Relaxed point defects in BeSnP2 (I-42d)

Each is one defect in a periodic cell, named by the atoms that it adds and removes. Nearby atoms may have rearranged, and its site needn't be the most stable one. Unless it was free, the lattice is the bulk crystal's, which may come from another functional.

One P vacancy (Be12P23Sn12, charge +1), loosely relaxed in r2SCAN+rVV10:
47
Lattice="2.6963 -8.089 -5.4219 2.6963 8.089 -5.4219 8.089 -2.6963 5.4219" pbc="T T T"
Be 5.424 -2.738 -8.106
Be 5.176 2.971 -7.892
P 6.771 -1.496 -6.909
P 4.029 1.605 -6.765
P 4.118 -3.88 -6.645
Be 8.083 -2.656 -5.499
Be 2.75 -2.712 -5.426
Sn 5.421 0.002 -5.429
Sn 10.746 -0.004 -5.441
Sn 5.397 5.403 -5.377
Sn 5.391 -5.607 -5.204
P 7.028 -4.026 -4.091
P 3.795 -1.351 -4.071
P 9.141 -1.348 -4.082
P 7.007 1.364 -4.056
P 3.766 4.025 -4.064
P 12.407 -4.077 -4.032
Sn 5.38 -7.855 -2.911
Be 8.129 -5.355 -2.721
Sn 5.424 -2.678 -2.712
Sn 10.763 -2.693 -2.724
Be 2.732 0.005 -2.728
Be 8.089 0.004 -2.73
Sn 5.368 2.687 -2.677
Sn 10.758 2.694 -2.733
Be 8.071 5.402 -2.712
P 9.419 -9.697 -1.367
P 6.763 -6.418 -1.369
P 1.381 -1.096 -1.381
P 6.79 -1.081 -1.357
P 9.427 1.075 -1.359
P 6.74 4.326 -1.368
P 4.062 -4.294 -1.34
P 9.483 -4.333 -1.346
P 4.059 1.032 -1.322
Be 10.554 5.083 -0.248
Be 5.402 -5.394 0.001
Sn 8.128 -2.704 -0.005
Be 5.444 -0.031 -0.021
Be 10.769 0.005 -0.001
Sn 8.058 2.685 -0.008
P 9.717 -6.751 1.322
P 6.457 -4.014 1.341
P 4.326 -1.311 1.35
P 9.729 -1.344 1.368
P 6.485 1.327 1.38
Sn 8.131 0.007 2.739

One P vacancy (Be12P23Sn12, charge -1), loosely relaxed in r2SCAN+rVV10:
47
Lattice="2.6963 -8.089 -5.4219 2.6963 8.089 -5.4219 8.089 -2.6963 5.4219" pbc="T T T"
Be 5.443 -2.686 -8.128
Be 5.257 2.9 -7.93
P 4.096 -3.711 -6.812
P 4.075 1.577 -6.751
P 6.799 -1.668 -6.748
Be 2.745 -2.684 -5.47
Be 8.094 -2.749 -5.409
Sn 5.466 -0.06 -5.414
Sn 10.742 -0.003 -5.444
Be 2.721 2.695 -5.415
Sn 5.118 -5.525 -5.24
P 6.999 -4.098 -4.104
P 12.453 -4.018 -4.068
P 3.783 -1.351 -4.062
P 9.155 -1.364 -4.062
P 7.024 1.371 -4.055
P 3.801 4.043 -4.07
Sn 5.108 -7.932 -2.872
Be 8.074 -5.389 -2.719
Sn 5.447 -2.704 -2.747
Sn 10.788 -2.695 -2.723
Be 2.753 0.03 -2.717
Be 8.094 0.005 -2.72
Sn 5.368 2.675 -2.66
P 9.438 -9.679 -1.385
P 6.731 -6.497 -1.396
P 9.437 -4.318 -1.355
P 1.414 -1.092 -1.376
P 6.74 -1.051 -1.355
P 9.466 1.073 -1.358
P 6.772 4.315 -1.358
P 4.09 -4.303 -1.337
P 4.007 1.107 -1.302
Be 10.62 5.171 -0.246
Be 5.448 -5.421 -0.015
Sn 8.099 -2.673 -0.007
Be 5.369 -0.001 -0.014
Sn 8.103 2.694 0.004
Sn 2.763 -2.673 0.063
P 9.772 -6.779 1.312
P 6.469 1.345 1.349
P 6.483 -4.037 1.35
P 4.309 -1.283 1.417
P 9.724 -1.335 1.365
Sn 8.123 -5.406 2.681
Be 5.394 -2.692 2.692
Sn 8.133 0.065 2.724

One Be vacancy (Be11P24Sn12, charge -2), relaxed in r2SCAN+rVV10:
47
Lattice="2.6963 -8.089 -5.4219 2.6963 8.089 -5.4219 8.089 -2.6963 5.4219" pbc="T T T"
Be 5.358 -2.7 -8.148
P 4.047 -3.796 -6.777
P 6.747 -1.625 -6.785
P 4.053 1.616 -6.78
Sn 5.342 -5.429 -5.366
Be 8.099 -2.694 -5.431
Sn 5.405 -0.005 -5.427
P 3.716 -6.809 -4.1
P 7.015 -4.037 -4.073
P 12.464 -3.994 -4.086
P 3.778 -1.357 -4.078
P 9.183 -1.357 -4.062
P 7.014 1.355 -4.056
P 3.774 4.046 -4.073
Sn 5.369 -8.046 -2.735
Be 2.74 -5.42 -2.736
Be 8.084 -5.397 -2.718
Sn 5.391 -2.707 -2.708
Sn 10.819 -2.738 -2.728
Be 2.685 -0.041 -2.717
Be 8.105 -0.004 -2.717
Sn 5.386 2.709 -2.692
P 6.745 -1.076 -1.356
P 4.024 1.076 -1.353
P 9.439 1.086 -1.353
P 9.464 -9.76 -1.329
P 6.75 -6.469 -1.34
P 4.041 -4.325 -1.339
P 9.425 -4.318 -1.343
P 1.318 -1.045 -1.344
P 6.764 4.321 -1.347
Sn 8.12 -8.13 -0.045
Be 5.404 -5.391 -0.003
Be 10.786 -5.416 -0.014
Sn 2.673 -2.653 -0.041
Sn 8.086 -2.697 0.017
Be 5.383 0.003 -0.011
Be 10.785 -0.006 -0.01
Sn 8.139 2.727 0.058
P 9.712 -6.766 1.346
P 6.464 1.352 1.34
P 6.468 -4.052 1.368
P 4.303 -1.338 1.352
P 9.702 -1.339 1.365
Sn 8.136 -5.378 2.722
Be 5.399 -2.661 2.707
Sn 8.034 -0.027 2.737

One Be vacancy (Be11P24Sn12, charge -1, atomic moments summing to 0.6 μB), loosely relaxed in r2SCAN+rVV10:
47
Lattice="2.6963 -8.089 -5.4219 2.6963 8.089 -5.4219 8.089 -2.6963 5.4219" pbc="T T T"
Be 5.352 -2.685 -8.137
P 4.051 -3.789 -6.758
P 6.739 -1.626 -6.774
P 4.05 1.615 -6.78
Sn 5.359 -5.421 -5.358
Be 8.097 -2.696 -5.428
Sn 10.837 -0.069 -5.43
Sn 5.399 0 -5.423
Be 8.094 2.681 -5.423
P 3.734 -6.826 -4.11
P 7.024 -4.039 -4.06
P 12.451 -3.987 -4.084
P 3.772 -1.359 -4.066
P 9.181 -1.364 -4.054
P 7.009 1.355 -4.054
P 3.761 4.051 -4.063
Sn 5.37 -8.055 -2.712
Be 2.73 -5.431 -2.721
Be 8.088 -5.403 -2.708
Sn 5.397 -2.702 -2.704
Sn 10.808 -2.743 -2.714
Be 2.706 0.024 -2.738
Be 8.102 -0.002 -2.717
Sn 5.389 2.714 -2.695
Sn 10.783 2.688 -2.718
P 6.746 -1.071 -1.354
P 1.328 -1.034 -1.42
P 6.763 -6.489 -1.333
P 4.032 -4.317 -1.348
P 9.425 -4.329 -1.333
P 4.034 1.089 -1.348
P 9.426 1.086 -1.344
P 6.756 4.319 -1.344
Be 10.784 -5.413 -0.001
Sn 8.089 -2.694 0.005
Sn 2.658 -2.648 0
Be 5.391 0.004 -0.011
Be 10.793 0.008 -0.022
Sn 8.129 2.732 0.061
P 6.458 -4.059 1.342
P 9.711 -1.322 1.341
P 6.46 1.349 1.348
P 9.728 -6.766 1.361
P 4.309 -1.328 1.36
Be 5.381 -2.71 2.684
Sn 8.072 -0.002 2.718
P 6.775 -1.69 4.015

One Sn vacancy (Be12P24Sn11, charge -4), relaxed in r2SCAN+rVV10:
47
Lattice="2.6963 -8.089 -5.4219 2.6963 8.089 -5.4219 8.089 -2.6963 5.4219" pbc="T T T"
Be 5.485 -2.693 -8.1
Be 5.33 2.684 -8.104
Sn 7.961 -0.101 -7.999
P 4.054 -3.765 -6.769
P 4.175 1.583 -6.664
P 6.614 -1.59 -6.634
Be 8.04 -2.694 -5.485
Be 2.772 2.687 -5.492
Sn 5.402 -5.409 -5.419
Be 2.707 -2.64 -5.396
Sn 10.749 -0.01 -5.395
Be 8.067 2.648 -5.396
Sn 5.409 5.37 -5.417
Be 2.693 8.073 -5.41
P 3.822 -1.239 -4.199
P 6.975 1.251 -4.185
P 6.993 -4.028 -4.056
P 9.156 -1.401 -4.059
P 3.786 4.014 -4.065
P 3.772 -6.753 -4.047
P 12.411 -4.044 -4.028
Sn 5.285 -2.598 -2.814
Be 2.721 -0.067 -2.777
Be 8.076 0.054 -2.783
Sn 5.489 2.604 -2.824
Be 8.08 -5.39 -2.723
Sn 10.785 2.689 -2.714
Be 8.067 5.388 -2.728
Sn 10.885 -2.588 -2.605
P 9.421 -9.717 -1.351
P 6.73 -6.486 -1.373
P 4.068 -4.312 -1.367
P 9.445 -4.302 -1.376
P 6.743 -1.065 -1.396
P 4.047 1.074 -1.385
P 6.71 4.311 -1.362
P 1.354 -1.076 -1.349
P 9.449 1.062 -1.341
Sn 8.087 -2.683 -0.021
Be 5.392 -0.007 -0.032
Sn 8.104 2.726 -0.017
P 9.716 -6.719 1.326
P 6.466 -4.049 1.339
P 9.724 -1.331 1.338
P 6.479 1.346 1.345
P 4.293 -1.311 1.366
Sn 8.103 -0.002 2.722

One Sn vacancy (Be12P24Sn11, charge -2, atomic moments summing to 1 μB), relaxed in r2SCAN+rVV10:
47
Lattice="2.6963 -8.089 -5.4219 2.6963 8.089 -5.4219 8.089 -2.6963 5.4219" pbc="T T T"
Be 5.413 -2.685 -8.088
Sn 8.041 -0.025 -8.068
Be 5.404 2.695 -8.116
P 4.031 -3.775 -6.758
P 6.733 -1.631 -6.711
P 4.084 1.678 -6.731
Sn 5.414 -5.399 -5.424
Be 2.707 -2.657 -5.38
Be 8.076 -2.708 -5.401
Sn 10.77 -0.012 -5.386
Be 2.719 2.695 -5.394
Be 8.083 2.678 -5.431
Sn 5.406 5.375 -5.422
Be 2.696 8.077 -5.421
P 3.83 -1.228 -4.239
P 7.006 1.287 -4.198
P 3.776 -6.748 -4.063
P 6.991 -4.029 -4.041
P 12.412 -4.045 -4.043
P 9.173 -1.394 -4.037
P 3.783 4.039 -4.032
Sn 5.292 -2.58 -2.836
Be 2.727 -0.072 -2.785
Be 8.057 0.021 -2.776
Sn 5.44 2.586 -2.81
Be 8.086 -5.389 -2.723
Be 8.069 5.382 -2.72
Sn 10.844 -2.674 -2.619
P 6.757 -6.472 -1.357
P 4.085 -4.289 -1.377
P 1.359 -1.077 -1.352
P 6.727 -1.066 -1.392
P 4.032 1.053 -1.381
P 9.445 1.05 -1.362
P 6.702 4.291 -1.383
P 9.419 -9.72 -1.346
P 9.427 -4.327 -1.345
Sn 8.07 -2.679 -0.014
Be 5.387 -0.006 -0.029
Sn 8.093 2.701 -0.008
P 6.462 1.344 1.345
P 9.716 -6.738 1.357
P 6.462 -4.051 1.351
P 4.306 -1.33 1.366
P 9.707 -1.348 1.362
Sn 8.094 -5.393 2.71
Sn 8.085 -0.005 2.711

One Sn vacancy (Be12P24Sn11, charge -3, atomic moments summing to 0.5 μB), relaxed in r2SCAN+rVV10:
47
Lattice="2.6963 -8.089 -5.4219 2.6963 8.089 -5.4219 8.089 -2.6963 5.4219" pbc="T T T"
Be 5.423 -2.693 -8.117
Sn 8.022 -0.039 -8.054
Be 5.367 2.691 -8.115
P 4.039 -3.765 -6.764
P 6.686 -1.625 -6.727
P 4.136 1.602 -6.716
Sn 5.413 -5.397 -5.429
Be 8.042 -2.685 -5.421
Be 2.711 -2.637 -5.384
Sn 10.762 -0.009 -5.388
Be 8.068 2.648 -5.385
Be 2.764 2.67 -5.426
Sn 5.403 5.365 -5.424
Be 2.696 8.076 -5.418
P 3.839 -1.233 -4.214
P 6.971 1.234 -4.192
P 3.775 -6.742 -4.062
P 6.985 -4.024 -4.039
P 12.396 -4.039 -4.045
P 9.155 -1.382 -4.044
P 3.794 4.019 -4.044
Sn 5.28 -2.591 -2.806
Be 2.732 -0.072 -2.775
Be 8.075 0.054 -2.767
Sn 5.486 2.584 -2.822
Be 8.084 -5.388 -2.719
Sn 10.791 2.69 -2.71
Be 8.064 5.387 -2.72
Sn 10.847 -2.63 -2.625
P 9.42 -9.718 -1.35
P 6.745 -6.473 -1.355
P 4.076 -4.314 -1.361
P 9.435 -4.31 -1.359
P 6.737 -1.061 -1.39
P 4.045 1.069 -1.383
P 6.681 4.325 -1.368
P 1.357 -1.075 -1.349
P 9.465 1.048 -1.341
Sn 8.075 -2.681 -0.016
Be 5.391 -0.003 -0.03
Sn 8.091 2.716 -0.026
P 9.72 -6.723 1.338
P 6.472 1.348 1.347
P 6.462 -4.052 1.351
P 4.3 -1.323 1.359
P 9.718 -1.347 1.353
Sn 8.098 -0.001 2.716

One Sn vacancy (Be12P24Sn11, charge -1, atomic moments summing to 0.5 μB), loosely relaxed in r2SCAN+rVV10:
47
Lattice="2.6963 -8.089 -5.4219 2.6963 8.089 -5.4219 8.089 -2.6963 5.4219" pbc="T T T"
Be 5.397 -2.699 -8.125
Sn 8.058 -0.01 -8.092
Be 5.391 2.686 -8.12
P 4.042 -3.769 -6.769
P 6.785 -1.707 -6.789
P 4.054 1.667 -6.74
Be 8.061 2.671 -5.456
Sn 5.4 -5.393 -5.419
Be 8.08 -2.709 -5.388
Be 2.737 -2.639 -5.415
Sn 10.781 0.001 -5.402
Be 2.701 2.675 -5.394
P 3.842 -1.221 -4.19
P 3.766 -6.748 -4.062
P 12.411 -4.037 -4.057
P 9.181 -1.385 -4.051
P 7.029 1.324 -4.1
P 3.772 4.034 -4.062
P 6.996 -4.032 -4.043
Sn 5.332 -2.598 -2.796
Be 2.729 -0.035 -2.766
Sn 5.399 2.626 -2.765
Be 8.087 -5.388 -2.723
Be 8.07 -0.024 -2.744
Sn 10.791 2.691 -2.708
Be 8.066 5.386 -2.724
Sn 10.831 -2.678 -2.638
P 9.418 -9.72 -1.35
P 6.753 -6.468 -1.36
P 4.065 -4.295 -1.388
P 9.433 -4.327 -1.352
P 1.364 -1.073 -1.365
P 6.735 -1.075 -1.36
P 4.027 1.06 -1.36
P 9.432 1.053 -1.367
P 6.704 4.306 -1.381
Sn 2.705 -2.71 -0.011
Sn 8.075 -2.703 -0.009
Be 0.004 -0.007 -0.009
Be 5.389 -0.002 -0.016
Sn 8.088 2.705 -0.007
P 6.463 1.348 1.349
P 9.733 -6.72 1.352
P 6.45 -4.066 1.357
P 4.307 -1.336 1.357
P 9.692 -1.347 1.366
Sn 8.08 0.002 2.722

One interstitial P atom (Be12P25Sn12, charge +1), loosely relaxed in r2SCAN+rVV10:
49
Lattice="2.6963 -8.089 -5.4219 2.6963 8.089 -5.4219 8.089 -2.6963 5.4219" pbc="T T T"
Be 5.392 -2.671 -8.182
Be 5.468 2.739 -7.264
P 4.048 -3.737 -6.869
P 6.726 -1.597 -6.806
P 3.977 1.518 -6.591
Sn 5.531 -5.352 -5.64
Sn 10.65 -0.074 -5.6
Be 8.092 -2.688 -5.472
Sn 5.416 -0.076 -5.32
Be 8.239 2.654 -5.268
Sn 5.38 5.494 -5.24
P 3.843 -6.83 -4.484
P 7 -4.028 -4.112
P 12.424 -4.031 -4.127
P 3.734 -1.405 -4.061
P 9.142 -1.345 -4.097
P 7.075 1.308 -4.038
P 3.767 4.038 -4.034
P 3.233 -4.885 -3.743
Be 8.098 -5.368 -2.794
Sn 10.825 -2.647 -2.796
Be 2.72 -0.014 -2.751
Sn 5.451 2.693 -2.756
Sn 5.323 -7.985 -2.716
Sn 5.316 -2.803 -2.695
Be 8.089 -0.046 -2.688
Sn 10.841 2.623 -2.661
P 9.442 -4.245 -1.477
P 4.133 1.028 -1.459
P 6.709 -6.375 -1.417
P 1.418 -1.128 -1.389
P 6.724 -1.128 -1.374
P 6.754 4.323 -1.381
P 9.447 1.02 -1.336
P 4.187 -4.206 -0.901
Be 10.807 -5.274 -0.187
Be 10.71 5.285 -0.178
Sn 8.106 -2.708 -0.018
Be 5.415 -0.009 -0.043
Sn 8.095 2.693 -0.032
Be 10.745 -0.007 0.075
P 9.551 -6.619 0.952
P 6.458 1.355 1.305
P 6.571 -4.07 1.435
P 9.693 -1.359 1.384
P 4.323 -1.233 1.426
Be 5.381 -2.704 2.668
Sn 8.064 0.023 2.671
P 6.714 -1.638 3.98

One interstitial P atom (Be12P25Sn12, charge +3), loosely relaxed in r2SCAN+rVV10:
49
Lattice="2.6963 -8.089 -5.4219 2.6963 8.089 -5.4219 8.089 -2.6963 5.4219" pbc="T T T"
Be 5.349 -2.658 -8.099
Sn 8.073 0.033 -8.111
P 4.197 1.521 -6.913
P 6.736 -1.627 -6.778
P 4.047 -3.769 -6.736
Be 2.941 2.528 -5.675
Sn 5.404 -5.374 -5.378
Be 2.691 -2.668 -5.402
Be 8.045 -2.69 -5.422
Sn 5.436 -0.034 -5.391
Sn 10.724 0.031 -5.367
P 3.773 -6.735 -4.076
P 12.392 -4.04 -4.103
P 3.767 -1.33 -4.054
P 3.893 4.082 -4.062
P 7.02 -4.027 -4.044
P 9.144 -1.371 -4.044
P 7.073 1.347 -4.044
Be 2.756 -5.353 -2.776
Be 8.062 -5.375 -2.685
Sn 5.387 -2.696 -2.709
Sn 10.757 -2.735 -2.716
Be 8.04 -0.092 -2.711
Be 2.781 0.022 -2.687
Sn 5.426 2.583 -2.654
Be 8.058 5.389 -2.72
P 4.041 -4.319 -1.354
P 1.339 -0.976 -1.378
P 9.386 1.14 -1.352
P 6.635 4.379 -1.42
P 9.322 -9.771 -1.26
P 6.728 -6.443 -1.335
P 9.431 -4.318 -1.322
P 6.697 -1.056 -1.334
P 4.029 1.066 -1.295
Sn 2.773 -2.579 -0.108
Be 10.773 -10.759 0.01
Be 5.4 -5.366 0.004
Sn 8.04 -2.689 -0.044
Be 5.377 -0.003 0.024
Sn 7.925 2.828 0.006
P 9.823 0.974 1.008
P 9.715 -6.728 1.359
P 6.46 -4.031 1.383
P 4.308 -1.324 1.393
P 9.671 -1.294 1.409
P 6.424 1.339 1.388
Sn 8.149 -5.328 2.697
Sn 7.908 0.007 2.919

One interstitial P atom (Be12P25Sn12, charge -1), loosely relaxed in r2SCAN+rVV10:
49
Lattice="2.6963 -8.089 -5.4219 2.6963 8.089 -5.4219 8.089 -2.6963 5.4219" pbc="T T T"
Be 5.379 -2.692 -8.152
P 4.126 1.67 -6.864
P 6.732 -1.618 -6.776
P 4.07 -3.676 -6.699
Be 2.789 2.74 -5.522
Sn 5.407 -5.363 -5.421
Be 8.097 -2.688 -5.436
Be 2.712 -2.642 -5.412
Sn 5.387 0.028 -5.427
Sn 10.752 0.01 -5.366
Be 8.059 2.712 -5.428
Sn 5.403 5.384 -5.408
P 3.782 -6.724 -4.09
P 8.944 -6.622 -4.066
P 6.982 -3.974 -4.055
P 12.42 -4.026 -4.07
P 7.011 1.37 -4.062
P 3.757 4.04 -4.07
P 9.135 -1.352 -4.037
P 3.771 -1.304 -4.04
Be 2.754 -5.348 -2.774
Sn 5.383 -8.073 -2.706
Be 7.978 -5.314 -2.732
Sn 10.788 -2.695 -2.7
Sn 5.413 -2.611 -2.688
Be 8.101 0.031 -2.711
Sn 5.401 2.726 -2.696
Be 2.746 -0.019 -2.633
Sn 10.493 -7.817 -2.445
P 9.445 -4.419 -1.452
P 9.501 1.147 -1.462
P 4.056 -4.297 -1.38
P 9.384 -9.731 -1.295
P 6.722 -6.445 -1.335
P 1.365 -1.059 -1.347
P 6.833 -1.028 -1.269
P 4.06 1.089 -1.348
P 6.768 4.329 -1.334
Sn 8.111 -2.834 -0.075
Be 0.01 0.008 -0.003
Be 5.398 0.014 0.009
Sn 8.108 2.638 0.045
P 8.832 -0.043 0.907
P 10.049 -1.808 1.039
P 9.746 -6.7 1.328
P 6.422 -4.011 1.33
P 4.32 -1.312 1.355
Sn 8.107 -5.319 2.633
Be 5.374 -2.668 2.702

One interstitial P atom (Be12P25Sn12, charge +2, atomic moments summing to 0.5 μB), loosely relaxed in r2SCAN+rVV10:
49
Lattice="2.6963 -8.089 -5.4219 2.6963 8.089 -5.4219 8.089 -2.6963 5.4219" pbc="T T T"
Be 5.399 -2.591 -8.05
P 4.1 1.585 -6.856
P 4.014 -3.783 -6.73
P 6.761 -1.603 -6.73
Sn 5.39 -5.386 -5.386
Be 8.086 -2.72 -5.425
Be 13.474 -2.686 -5.413
Sn 5.392 0.009 -5.4
Sn 10.717 0.015 -5.378
P 3.752 -6.737 -4.068
P 7.015 -4.033 -4.061
P 12.43 -4.029 -4.062
P 9.127 -1.372 -4.063
P 3.753 -1.33 -4.066
P 7.038 1.368 -4.095
P 4.016 4.117 -3.967
P 1.971 3.601 -3.939
Be 2.704 -5.36 -2.767
Be 8.031 -0.03 -2.783
Sn 5.378 -8.064 -2.708
Be 8.065 -5.377 -2.707
Sn 5.391 -2.681 -2.733
Sn 10.763 -2.709 -2.742
Be 2.742 0.004 -2.693
Be 8.038 5.359 -2.718
Sn 5.484 2.593 -2.596
P 9.386 1.11 -1.506
P 6.729 -6.445 -1.354
P 4.036 -4.314 -1.389
P 9.421 -4.298 -1.351
P 1.307 -1.015 -1.399
P 6.703 -1.019 -1.376
P 9.303 -9.802 -1.256
P 4.015 1.061 -1.311
P 6.742 4.301 -1.318
Be 10.749 -0.083 -0.343
Sn 8.041 -2.653 -0.066
Sn 2.767 -2.582 -0.133
Be 5.388 -5.356 -0.03
Be 10.745 -5.343 0.01
Be 5.377 0.004 0.013
Sn 8.115 2.675 0.026
P 9.705 -6.726 1.328
P 6.449 -3.999 1.328
P 4.312 -1.334 1.379
P 9.702 -1.298 1.446
P 6.433 1.348 1.372
Sn 8.094 -5.344 2.635
Sn 7.857 -0.036 2.89

One interstitial Sn atom (Be12P24Sn13, charge +4), relaxed in r2SCAN+rVV10:
49
Lattice="2.6963 -8.089 -5.4219 2.6963 8.089 -5.4219 8.089 -2.6963 5.4219" pbc="T T T"
Sn 8.081 0.003 -8.087
Be 5.391 2.677 -8.145
Be 5.398 -2.669 -8.01
P 4.034 -3.779 -6.771
P 4.048 1.675 -6.764
P 6.711 -1.583 -6.728
Sn 10.8 -0.062 -5.458
Be 2.697 -8.018 -5.382
Sn 5.366 -5.38 -5.395
Be 8.012 -2.709 -5.426
Sn 5.342 0.006 -5.406
P 7.007 -4.057 -4.066
P 3.744 -1.382 -4.073
P 9.138 -1.366 -4.11
P 7.024 1.34 -4.108
P 3.781 -6.76 -4.034
P 12.29 -3.951 -3.938
P 3.973 4.072 -3.861
Be 7.948 -0.118 -2.854
Be 2.792 0.076 -2.848
Be 8.035 -5.4 -2.703
Sn 5.399 -2.701 -2.739
Sn 5.491 2.493 -2.564
Sn 10.6 -2.576 -2.538
P 4.106 -4.397 -1.403
P 6.716 -1.059 -1.37
P 9.292 1.135 -1.399
P 6.655 4.385 -1.399
P 6.765 -6.498 -1.333
P 9.385 -4.357 -1.329
P 1.419 -1.189 -1.335
P 3.962 1.009 -1.295
Sn 10.763 2.629 -0.064
Be 5.427 -5.424 -0.039
Be 10.786 -5.398 -0.035
Sn 8.065 -2.668 -0.03
Be 10.731 -0.087 -0.02
Be 5.389 -0.011 -0.014
Sn 3.032 -2.749 0.068
Sn 7.779 2.783 0.095
P 9.77 -6.822 1.282
P 6.413 -4.004 1.296
P 9.673 -1.328 1.362
P 6.374 1.283 1.428
P 4.413 -1.276 1.45
Sn 8.086 -5.426 2.379
Be 5.425 -2.714 2.725
Sn 8.076 -0.002 2.745
P 6.767 -1.685 4.067

One interstitial Sn atom (Be12P24Sn13, charge +2), loosely relaxed in r2SCAN+rVV10:
49
Lattice="2.6963 -8.089 -5.4219 2.6963 8.089 -5.4219 8.089 -2.6963 5.4219" pbc="T T T"
Be 5.546 -2.601 -8.057
P 4.11 1.6 -6.847
P 4.07 -3.826 -6.718
P 6.769 -1.54 -6.716
Be 2.797 2.609 -5.559
Sn 5.453 -5.421 -5.383
Be 2.704 -2.692 -5.422
Be 8.043 -2.662 -5.397
Sn 5.38 0.028 -5.393
Sn 10.727 0.013 -5.341
P 3.777 -6.738 -4.062
P 7.057 -4.052 -4.058
P 12.371 -4.002 -4.098
P 3.784 -1.368 -4.066
P 7.042 1.354 -4.068
P 3.952 4.074 -4.129
P 9.131 -1.359 -4.024
Sn 5.413 -8.051 -2.698
Be 2.733 -5.369 -2.745
Be 8.125 -5.403 -2.711
Sn 5.428 -2.704 -2.734
Sn 10.755 -2.698 -2.684
Be 2.726 -0.046 -2.706
Be 8.047 -0.025 -2.721
Sn 5.381 2.615 -2.715
P 6.532 4.483 -1.512
P 4.081 -4.324 -1.38
P 1.365 -1.054 -1.353
P 6.742 -1.075 -1.354
P 9.392 1.128 -1.427
P 6.776 -6.448 -1.348
P 9.446 -4.339 -1.339
P 4.043 1.039 -1.349
P 9.244 -9.907 -1.164
Sn 7.866 2.911 -0.232
Sn 2.822 -2.621 -0.073
Be 5.412 -5.387 -0.015
Sn 8.066 -2.717 -0.024
Be 0.041 -0.013 0.019
Be 5.43 0.014 -0.023
P 9.725 -6.737 1.355
P 6.454 -4.044 1.355
P 9.681 -1.416 1.4
P 4.358 -1.271 1.352
P 6.502 1.323 1.367
Sn 9.501 1.335 1.366
Be 5.347 -2.693 2.648
Sn 8.123 -5.356 2.691
Sn 7.871 -0.251 2.974

One interstitial Sn atom (Be12P24Sn13, charge +3, atomic moments summing to 0.6 μB), loosely relaxed in r2SCAN+rVV10:
49
Lattice="2.6963 -8.089 -5.4219 2.6963 8.089 -5.4219 8.089 -2.6963 5.4219" pbc="T T T"
Be 5.561 -2.602 -8.058
P 4.105 1.597 -6.856
P 4.05 -3.843 -6.744
P 6.761 -1.544 -6.71
Be 2.811 2.624 -5.564
Sn 5.45 -5.436 -5.377
Be 8.038 -2.666 -5.392
Sn 5.38 0.029 -5.385
Sn 10.716 0.024 -5.336
P 3.769 -6.745 -4.064
P 7.052 -4.057 -4.06
P 12.369 -4.03 -4.111
P 3.776 -1.364 -4.072
P 7.055 1.354 -4.073
P 3.961 4.079 -4.121
P 9.134 -1.369 -4.022
Sn 5.403 -8.055 -2.701
Be 2.734 -5.37 -2.747
Be 8.118 -5.4 -2.707
Sn 5.417 -2.713 -2.74
Sn 10.743 -2.712 -2.677
Be 2.745 -0.031 -2.701
Be 8.045 -0.041 -2.72
Sn 5.393 2.603 -2.717
P 6.54 4.472 -1.505
P 6.766 -6.452 -1.355
P 4.071 -4.323 -1.373
P 6.734 -1.08 -1.361
P 1.368 -1.043 -1.368
P 9.376 1.151 -1.409
P 9.432 -4.335 -1.33
P 4.058 1.039 -1.336
P 9.243 -9.894 -1.165
Sn 7.864 2.909 -0.22
Sn 2.826 -2.6 -0.084
Be 5.415 -5.382 -0.019
Be 10.775 -5.378 -0.003
Sn 8.055 -2.706 -0.021
Be 0.051 -0.019 0.003
Be 5.438 0 -0.016
P 9.73 -6.741 1.352
P 6.457 -4.046 1.359
P 9.682 -1.38 1.412
P 4.357 -1.274 1.364
P 6.514 1.324 1.371
Sn 9.536 1.333 1.366
Be 5.354 -2.699 2.65
Sn 8.136 -5.345 2.677
Sn 7.867 -0.244 2.969

One interstitial Sn atom (Be12P24Sn13, charge +1, atomic moments summing to 0.4 μB), loosely relaxed in r2SCAN+rVV10:
49
Lattice="2.6963 -8.089 -5.4219 2.6963 8.089 -5.4219 8.089 -2.6963 5.4219" pbc="T T T"
Be 5.559 -2.587 -8.068
P 4.108 1.614 -6.852
P 4.113 -3.765 -6.707
P 6.779 -1.55 -6.719
Be 2.799 2.597 -5.556
Sn 5.449 -5.412 -5.388
Be 2.712 -2.684 -5.422
Be 8.049 -2.665 -5.394
Sn 5.381 0.032 -5.397
Sn 10.725 0.013 -5.344
P 3.771 -6.737 -4.071
P 7.066 -4.052 -4.055
P 12.391 -4.008 -4.098
P 3.772 -1.362 -4.061
P 7.052 1.357 -4.062
P 3.937 4.073 -4.141
P 9.119 -1.36 -4.024
Be 2.735 -5.369 -2.751
Sn 5.417 -8.039 -2.697
Be 8.126 -5.405 -2.713
Sn 5.423 -2.701 -2.731
Sn 10.762 -2.702 -2.696
Be 2.722 -0.041 -2.71
Be 8.051 -0.024 -2.722
Sn 5.377 2.625 -2.714
P 6.529 4.5 -1.511
P 4.082 -4.336 -1.383
P 6.742 -1.064 -1.354
P 1.361 -1.045 -1.355
P 9.416 1.08 -1.429
P 6.775 -6.43 -1.343
P 9.45 -4.351 -1.344
P 4.035 1.03 -1.349
P 9.215 -9.935 -1.157
Sn 7.863 2.89 -0.241
Sn 2.821 -2.623 -0.07
Be 5.408 -5.387 -0.01
Sn 8.07 -2.719 -0.018
Be 0.034 -0.015 0.016
Be 5.422 0.013 -0.025
P 9.735 -6.731 1.349
P 6.447 -4.051 1.361
P 9.7 -1.421 1.388
P 4.363 -1.268 1.351
P 6.47 1.311 1.373
Sn 9.495 1.326 1.382
Be 5.34 -2.697 2.642
Sn 8.117 -5.367 2.697
Sn 7.86 -0.243 3.004
